Relaxed structures: W2MoCo2Ni7

Biaxial strain was applied to W2MoCo2Ni7 in the (010) plane. Positive strain is tensile. Indices refer to the conventional cell of the ordered crystal (C2/m). On the hexagonal axes of the simpler crystal in which Co and Ni aren't told apart, (010) is of the type {11-20}. The atoms and the rest of the lattice relaxed, so that the only stress is the imposed one.

W2MoCo2Ni7 (C2/m), relaxed in r2SCAN:
{"group": "C2/m", "cell": {"a": 8.819, "b": 4.98, "c": 6.954, "beta": 114.99}, "sites": [["Co", "4i", 0.2275, 0.5, 0.173], ["Mo", "2c", 0, 0, 0.5], ["Ni", "2d", 0, 0.5, 0.5], ["Ni", "4f", 0.25, 0.25, 0.5], ["Ni", "8j", 0.0189, 0.2529, 0.8264], ["W", "4i", 0.2224, 0, 0.1487]]}

W2MoCo2Ni7 (C2/m), relaxed in PBEsol:
{"group": "C2/m", "cell": {"a": 8.794, "b": 4.973, "c": 6.925, "beta": 114.99}, "sites": [["Co", "4i", 0.2268, 0.5, 0.1725], ["Mo", "2c", 0, 0, 0.5], ["Ni", "2d", 0, 0.5, 0.5], ["Ni", "4f", 0.25, 0.25, 0.5], ["Ni", "8j", 0.0197, 0.2528, 0.8269], ["W", "4i", 0.2221, 0, 0.15]]}

W2MoCo2Ni7 (C2/m), -1.5% biaxial strain in the (010) plane, relaxed in r2SCAN:
{"group": "C2/m", "cell": {"a": 8.687, "b": 5.054, "c": 6.849, "beta": 114.99}, "sites": [["Co", "4i", 0.2253, 0, 0.6721], ["Mo", "2b", 0, 0.5, 0], ["Ni", "2a", 0, 0, 0], ["Ni", "4e", 0.25, 0.25, 0], ["Ni", "8j", 0.0205, 0.2455, 0.327], ["W", "4i", 0.2209, 0.5, 0.6492]]}

W2MoCo2Ni7 (C2/m), -1.5% biaxial strain in the (010) plane, relaxed in PBEsol:
{"group": "C2/m", "cell": {"a": 8.663, "b": 5.048, "c": 6.821, "beta": 114.99}, "sites": [["Co", "4i", 0.2248, 0, 0.6717], ["Mo", "2b", 0, 0.5, 0], ["Ni", "2a", 0, 0, 0], ["Ni", "4e", 0.25, 0.25, 0], ["Ni", "8j", 0.0212, 0.2454, 0.3275], ["W", "4i", 0.2206, 0.5, 0.6505]]}

W2MoCo2Ni7 (C2/m), -3% biaxial strain in the (010) plane, relaxed in r2SCAN:
{"group": "C2/m", "cell": {"a": 8.555, "b": 5.161, "c": 6.745, "beta": 114.99}, "sites": [["Co", "4i", 0.2235, 0, 0.6714], ["Mo", "2b", 0, 0.5, 0], ["Ni", "2a", 0, 0, 0], ["Ni", "4e", 0.25, 0.25, 0], ["Ni", "8j", 0.0227, 0.2403, 0.3277], ["W", "4i", 0.217, 0.5, 0.6491]]}

W2MoCo2Ni7 (C2/m), -3% biaxial strain in the (010) plane, relaxed in PBEsol:
{"group": "C2/m", "cell": {"a": 8.531, "b": 5.155, "c": 6.717, "beta": 114.99}, "sites": [["Co", "4i", 0.2232, 0, 0.6712], ["Mo", "2b", 0, 0.5, 0], ["Ni", "2a", 0, 0, 0], ["Ni", "4e", 0.25, 0.25, 0], ["Ni", "8j", 0.0233, 0.2398, 0.3282], ["W", "4i", 0.2166, 0.5, 0.6503]]}

W2MoCo2Ni7 (C2/m), -4.5% biaxial strain in the (010) plane, relaxed in r2SCAN:
{"group": "C2/m", "cell": {"a": 8.423, "b": 5.349, "c": 6.64, "beta": 114.99}, "sites": [["Co", "4i", 0.2231, 0, 0.6717], ["Mo", "2b", 0, 0.5, 0], ["Ni", "2a", 0, 0, 0], ["Ni", "4e", 0.25, 0.25, 0], ["Ni", "8j", 0.0261, 0.2291, 0.3287], ["W", "4i", 0.2078, 0.5, 0.6474]]}

W2MoCo2Ni7 (C2/m), -4.5% biaxial strain in the (010) plane, relaxed in PBEsol:
{"group": "C2/m", "cell": {"a": 8.399, "b": 5.34, "c": 6.614, "beta": 114.99}, "sites": [["Co", "4i", 0.223, 0, 0.6715], ["Mo", "2b", 0, 0.5, 0], ["Ni", "2a", 0, 0, 0], ["Ni", "4e", 0.25, 0.25, 0], ["Ni", "8j", 0.0266, 0.2285, 0.329], ["W", "4i", 0.2073, 0.5, 0.6484]]}

W2MoCo2Ni7 (C2/m), -4.5% biaxial strain in the (010) plane, other dimensions held, relaxed in r2SCAN:
{"group": "C2/m", "cell": {"a": 8.423, "b": 4.98, "c": 6.64, "beta": 114.99}, "sites": [["Co", "4i", 0.2229, 0, 0.6718], ["Mo", "2b", 0, 0.5, 0], ["Ni", "2a", 0, 0, 0], ["Ni", "4e", 0.25, 0.25, 0], ["Ni", "8j", 0.0218, 0.2422, 0.3276], ["W", "4i", 0.2189, 0.5, 0.651]]}

W2MoCo2Ni7 (C2/m), -4.5% biaxial strain in the (010) plane, other dimensions held, relaxed in PBEsol:
{"group": "C2/m", "cell": {"a": 8.399, "b": 4.973, "c": 6.614, "beta": 114.99}, "sites": [["Co", "4i", 0.2226, 0, 0.6715], ["Mo", "2b", 0, 0.5, 0], ["Ni", "2a", 0, 0, 0], ["Ni", "4e", 0.25, 0.25, 0], ["Ni", "8j", 0.0224, 0.242, 0.328], ["W", "4i", 0.2187, 0.5, 0.652]]}
